Relaxed structures: Tl2LiMnH6

In Tl2LiMnH6, a fraction x of the Tl atoms was replaced by Rb. Every composition used one cell of 10 atoms with 2 of these sites, and the atoms and the lattice relaxed.

Tl2LiMnH6 (P-3m1), spin-polarized, relaxed in r2SCAN (our DFT code):
{"group": "P-3m1", "cell": {"a": 5.471, "c": 4.971}, "sites": [["H", "6i", 0.1395, 0.279, 0.6988], ["Li", "1a", 0, 0, 0], ["Mn", "1b", 0, 0, 0.5], ["Tl", "2d", "1/3", "2/3", 0.2605]]}

Tl2LiMnH6 (P-3m1), spin-polarized, relaxed in PBEsol (our DFT code):
{"group": "P-3m1", "cell": {"a": 5.188, "c": 5.007}, "sites": [["H", "6i", 0.1465, 0.293, 0.6968], ["Li", "1a", 0, 0, 0], ["Mn", "1b", 0, 0, 0.5], ["Tl", "2d", "1/3", "2/3", 0.2533]]}

Tl2LiMnH6 (P-3m1), spin-polarized, relaxed in rev-vdW-DF2 (VASP):
{"group": "P-3m1", "cell": {"a": 5.397, "c": 4.972}, "sites": [["H", "6i", 0.1415, 0.2831, 0.7017], ["Li", "1a", 0, 0, 0], ["Mn", "1b", 0, 0, 0.5], ["Tl", "2d", "1/3", "2/3", 0.2538]]}

Tl2LiMnH6 (P-3m1), spin-polarized, relaxed in HSE06 (our DFT code):
{"group": "P-3m1", "cell": {"a": 5.557, "c": 4.949}, "sites": [["H", "6i", 0.1379, 0.2758, 0.7012], ["Li", "1a", 0, 0, 0], ["Mn", "1b", 0, 0, 0.5], ["Tl", "2d", "1/3", "2/3", 0.2641]]}

RbTlLiMnH6 (P3m1), spin-polarized, relaxed in PBEsol (our DFT code):
{"group": "P3m1", "cell": {"a": 5.555, "c": 4.905}, "sites": [["H", "3d", 0.1369, 0.2738, 0.7221], ["H", "3d", 0.2698, 0.1349, 0.3104], ["Li", "1a", 0, 0, 0.018], ["Mn", "1a", 0, 0, 0.5221], ["Rb", "1b", "1/3", "2/3", 0.1852], ["Tl", "1c", "2/3", "1/3", 0.6769]]}

RbTlLiMnH6 (P3m1), spin-polarized, relaxed in rev-vdW-DF2 (VASP):
{"group": "P3m1", "cell": {"a": 5.65, "c": 4.901}, "sites": [["H", "3d", 0.1365, 0.2731, 0.7203], ["H", "3d", 0.2697, 0.1348, 0.3074], ["Li", "1a", 0, 0, 0.0151], ["Mn", "1a", 0, 0, 0.5184], ["Rb", "1b", "1/3", "2/3", 0.193], ["Tl", "1c", "2/3", "1/3", 0.6906]]}

RbTlLiMnH6 (P3m1), spin-polarized, relaxed in HSE06 (our DFT code):
{"group": "P3m1", "cell": {"a": 5.762, "c": 4.898}, "sites": [["H", "3d", 0.1336, 0.2672, 0.7174], ["H", "3d", 0.2664, 0.1332, 0.3079], ["Li", "1a", 0, 0, 0.0126], ["Mn", "1a", 0, 0, 0.5152], ["Rb", "1b", "1/3", "2/3", 0.2087], ["Tl", "1c", "2/3", "1/3", 0.6878]]}

Rb2LiMnH6 (P-3m1), spin-polarized, relaxed in r2SCAN (our DFT code):
{"group": "P-3m1", "cell": {"a": 5.904, "c": 4.866}, "sites": [["H", "6i", 0.1313, 0.2627, 0.7037], ["Li", "1a", 0, 0, 0], ["Mn", "1b", 0, 0, 0.5], ["Rb", "2d", "1/3", "2/3", 0.251]]}

Rb2LiMnH6 (P-3m1), spin-polarized, relaxed in HSE06 (our DFT code):
{"group": "P-3m1", "cell": {"a": 5.934, "c": 4.88}, "sites": [["H", "6i", 0.1302, 0.2604, 0.7062], ["Li", "1a", 0, 0, 0], ["Mn", "1b", 0, 0, 0.5], ["Rb", "2d", "1/3", "2/3", 0.2585]]}
